Relaxed surfaces of CaHf4O9 (I-4)

Miller indices refer to the conventional cell with roughly a = 8.1 Å, c = 5.1 Å. A slab's termination, or an adsorbate's site, needn't be the most stable one. Unless it was free, the lattice is the bulk crystal's, which may come from another functional.

A (121) slab (4 Ca, 16 Hf and 36 O atoms), relaxed in r2SCAN with the first 26 atoms held:
56
Lattice="6.2184 0 0 -2.981 9.0483 0 0 0 25.7015" pbc="T T F"
O 3.875 0.259 10.516
O 4.188 3.605 10.731
O -1.748 6.898 10.905
O 0.812 5.382 11.052
Hf 0.158 3.431 11.284
Hf 2.918 5.343 11.431
Hf 0.16 7.513 11.423
Ca 0 0 11.467
Hf 3.239 1.81 11.731
O 2.11 7.222 12.096
O 5.321 1.902 12.227
O 2.112 3.504 12.181
O 2.07 0.097 12.306
O 3.536 5.558 13.395
O -0.185 3.937 13.458
O 0.128 7.282 13.674
O 3.391 1.527 13.848
O 5.951 0.011 13.995
Hf 2.316 7.109 14.226
Hf 5.299 2.142 14.365
Ca 2.158 3.678 14.41
Hf -1.142 9.02 14.374
Hf -0.821 5.487 14.673
O 1.031 1.852 15.039
O -1.948 7.182 15.123
O 1.261 5.579 15.17
O 2.341 7.369 7.619
O -1.277 5.388 7.702
O 2.382 0.38 7.829
O 5.092 1.773 7.956
O 2.404 3.17 8.016
Ca 1.068 5.418 8.255
Hf 1.289 8.894 8.421
Hf 1.007 1.707 8.53
Hf 4.251 3.72 8.569
Hf -2.032 7.062 8.742
O 0.047 3.555 9.262
O 0.103 7.301 9.263
O -2.85 8.924 9.272
O 3.048 5.48 9.407
O 1.421 1.865 10.529
O 4.181 3.813 15.327
O 1.937 7.731 16.277
O 2.454 0.161 16.399
O 5.27 1.971 16.628
O 1.819 3.64 16.937
O -0.643 5.265 16.913
Hf 1.225 1.655 17.099
Hf 1.312 5.945 17.208
Hf 3.852 3.69 17.285
Ca -1.722 7.334 17.55
Hf 4.357 0.168 17.578
O 3.131 5.506 17.995
O 0.131 0.269 18.179
O 3.179 1.877 18.172
O 0.582 7.49 18.381

A (120) slab (6 Ca, 24 Hf and 54 O atoms), relaxed in r2SCAN with the first 28 atoms held:
84
Lattice="5.1809 0 0 0 17.8768 0 0 0 24.6868" pbc="T T F"
O 1.332 10.49 11.085
O 1.258 7.515 11.213
Hf 2.784 1.877 11.262
O 3.773 0.048 11.398
Ca 2.59 5.363 11.45
O 3.999 7.1 11.402
Hf 2.397 12.327 11.36
O 1.295 14.301 11.45
O 3.999 3.627 11.497
O 3.773 10.678 11.501
Hf 2.397 16.276 11.539
Hf 2.784 8.849 11.637
O 1.258 3.211 11.686
O 1.332 0.236 11.814
O 3.923 15.853 12.873
O 3.849 12.878 13.001
Hf 0.193 7.24 13.05
Hf 4.988 17.69 13.148
O 3.886 1.788 13.237
O 1.182 5.411 13.186
Ca 0 10.726 13.237
O 1.408 12.463 13.189
Hf 4.988 3.762 13.327
O 1.408 8.99 13.285
O 1.182 16.041 13.288
Hf 0.193 14.212 13.424
O 3.849 8.574 13.474
O 3.923 5.6 13.601
O 2.824 3.708 7.083
O 0.811 1.21 7.215
Hf 2.495 1.766 7.737
O 3.952 7.287 7.678
Ca 2.79 12.693 7.822
O 1.491 14.468 7.824
O 4.145 14.475 7.768
O 3.307 17.749 7.837
O 3.645 10.61 7.863
Hf 2.842 5.406 8.025
Hf 2.699 8.852 8.04
O 1.506 6.986 8.077
Hf 2.822 15.876 8.288
O 0.878 9.311 8.771
Ca 5.173 0.196 9.256
O 4.387 5.316 9.32
Hf 5.174 7.291 9.417
Hf 0.208 14.34 9.397
O 3.962 2.118 9.488
O 1.702 4.786 9.493
O 1.158 12.392 9.473
O 1.517 1.938 9.56
O 3.689 8.855 9.731
Hf 4.969 10.843 9.727
O 1.298 16.228 9.664
O 3.878 12.714 9.928
Hf 0.193 3.489 9.964
O 3.794 15.592 10.038
O 1.203 0.497 14.649
Hf 2.783 12.6 14.722
O 1.287 3.376 14.759
Hf 2.379 5.246 14.96
O 1.098 7.234 14.956
O 3.889 17.737 15.023
O 4.107 14.151 15.127
O 3.748 3.698 15.214
O 4.293 11.303 15.194
O 1.371 13.971 15.199
Hf 2.799 1.749 15.29
Hf 2.583 8.798 15.27
O 1.797 10.773 15.366
Ca 2.582 15.893 15.43
O 3.468 6.778 15.915
Hf 0.231 0.213 16.398
Hf 0.108 7.237 16.647
O 4.096 9.103 16.609
Hf 0.252 10.684 16.662
O 1.054 5.479 16.824
O 0.717 16.217 16.85
O 1.555 1.614 16.918
O 4.082 1.621 16.863
Ca 0.2 3.396 16.864
Hf 5.086 14.323 16.95
O 1.362 8.802 17.009
O 3.401 14.879 17.472
O 0.234 12.381 17.604

A (312) slab (6 Ca, 24 Hf and 54 O atoms), relaxed in r2SCAN with the first 28 atoms held:
84
Lattice="6.2184 0 0 1.9019 14.7162 0 0 0 24.6745" pbc="T T F"
O 1.748 8.261 11.129
Hf 3.902 11.586 11.274
O 1.948 12.484 11.33
O 6.486 2.528 11.42
Hf 4.379 2.905 11.373
O 4.108 9.459 11.43
Ca 0 0 11.458
O 4.148 0.841 11.539
O 3.762 4.874 11.549
Hf 1.901 6.15 11.453
O 6.037 6.649 11.536
O 6.09 11.037 11.458
Hf 6.059 8.791 11.733
O 4.245 13.77 11.737
O 2.827 2.41 12.938
Hf 4.981 5.735 13.083
O 3.027 6.634 13.139
O 5.187 3.608 13.239
O 3.249 11.393 13.229
Hf 7.36 11.771 13.182
Hf 2.98 0.3 13.263
O 0.897 0.798 13.345
O 0.951 5.186 13.268
Ca 2.981 8.866 13.268
O 7.129 9.706 13.348
O 6.743 13.739 13.358
Hf 0.919 2.94 13.543
O 5.324 7.919 13.546
O 5.074 1.441 7.448
O 3.464 4.87 7.598
O 6.304 6.512 7.621
O 1.742 2.65 7.653
O 4.206 9.301 7.661
Ca 3.978 11.709 7.788
O 1.922 12.712 7.838
Hf 6.083 8.647 7.931
O 4.143 14.255 7.911
Hf 3.731 2.878 7.962
Hf 2.113 14.685 8.002
O 1.907 8.17 8.122
Hf 1.978 6.099 8.178
O 6.497 10.556 8.289
O 5.196 3.464 9.377
O 6.89 14.127 9.446
Hf 0.952 2.848 9.487
Ca 5.134 5.754 9.474
Hf 3.317 8.811 9.511
Hf 7.108 11.971 9.539
O 2.78 10.803 9.645
O 1.03 0.754 9.671
O 5.406 8.256 9.692
O 4.973 12.466 9.656
O 2.996 2.45 9.84
O 1.261 4.955 9.762
O 3.132 6.711 9.758
Hf 4.922 14.51 9.835
O 4.093 0.859 14.909
O 5.831 11.28 14.911
Hf 7.933 14.537 14.919
O 4.255 5.422 15.04
Hf 2.155 5.959 15.031
O 1.693 7.914 15.091
Hf 6.036 9.141 15.147
O 1.971 12.487 15.116
O 3.938 14.075 15.061
Ca 4.151 3.048 15.233
O 2.064 3.782 15.181
O 3.91 9.623 15.15
O 6.31 2.173 15.335
Hf 3.92 11.769 15.572
O 6.846 5.44 16.295
Hf 3.233 0.046 16.61
O 5.182 7.877 16.596
Hf 2.828 8.831 16.617
Hf 0.875 3.261 16.747
Hf 4.926 5.93 16.828
O 7.198 9.636 16.751
O 7.139 14.392 16.801
O 2.975 6.617 16.981
Ca 7.066 11.89 16.986
O 4.904 12.853 17.082
O 2.219 1.753 17.221
O 3.179 10.8 17.181
O 5.224 3.867 17.355

A (211) slab (4 Ca, 16 Hf and 36 O atoms), relaxed in r2SCAN with the first 20 atoms held:
56
Lattice="6.2184 0 0 2.981 9.0483 0 0 0 26.6654" pbc="T T F"
Hf 7.138 3.298 11.462
Hf 2.98 0.654 11.715
O 0.897 1.159 11.696
O 7.822 8.471 12.064
Hf 2.221 6.507 12.285
O 4.328 6.146 12.407
O 1.99 4.518 12.861
Ca 4.06 3.678 12.95
O 4.106 1.465 13.27
Hf 6.061 0.574 13.395
O 6.403 2.806 13.412
O 2.03 0.073 13.686
O 6.887 6.335 13.918
O 3.029 7.569 13.973
Hf 4.98 6.975 14.404
O 4.957 4.837 14.639
Hf 7.04 4.332 14.658
O 2.683 3.1 15.007
Hf 3.3 1.136 15.228
O 5.407 0.776 15.349
O 7.61 4.391 7.504
Hf 1.492 2.453 7.704
O 3.402 2.391 7.79
O 1.589 0.371 7.859
O 8.008 7.801 8.141
Hf 6.166 8.473 8.64
O 5.898 6.475 8.656
Hf 7.996 5.884 8.827
O 3.677 4.772 9.157
O 6.465 2.474 9.274
Hf 4.339 2.874 9.494
Ca 3.063 9.012 9.795
O 4.156 0.813 9.857
O 3.005 6.831 10.322
Hf 4.896 5.955 10.419
O 5.335 8.132 10.488
O 7.156 5.401 10.658
O 2.835 2.647 10.93
O 5.225 3.899 11.049
O 6.129 8.156 15.862
Ca 8.283 7.453 16.123
O 1.892 5.211 16.161
O 4.163 6.488 16.243
O 6.137 3.621 16.442
Hf 3.834 4.269 16.384
O 1.74 1.139 16.585
O 4.141 2.187 16.989
Hf 6.132 1.476 17.267
Hf 5.076 7.94 17.677
Hf 7.172 4.566 17.932
O 3.09 8.609 17.867
O 2.954 4.299 18.246
O 6.111 6.17 18.192
Ca 2.82 2.035 18.849
O 6.81 2.716 18.769
O 5.99 8.977 18.945
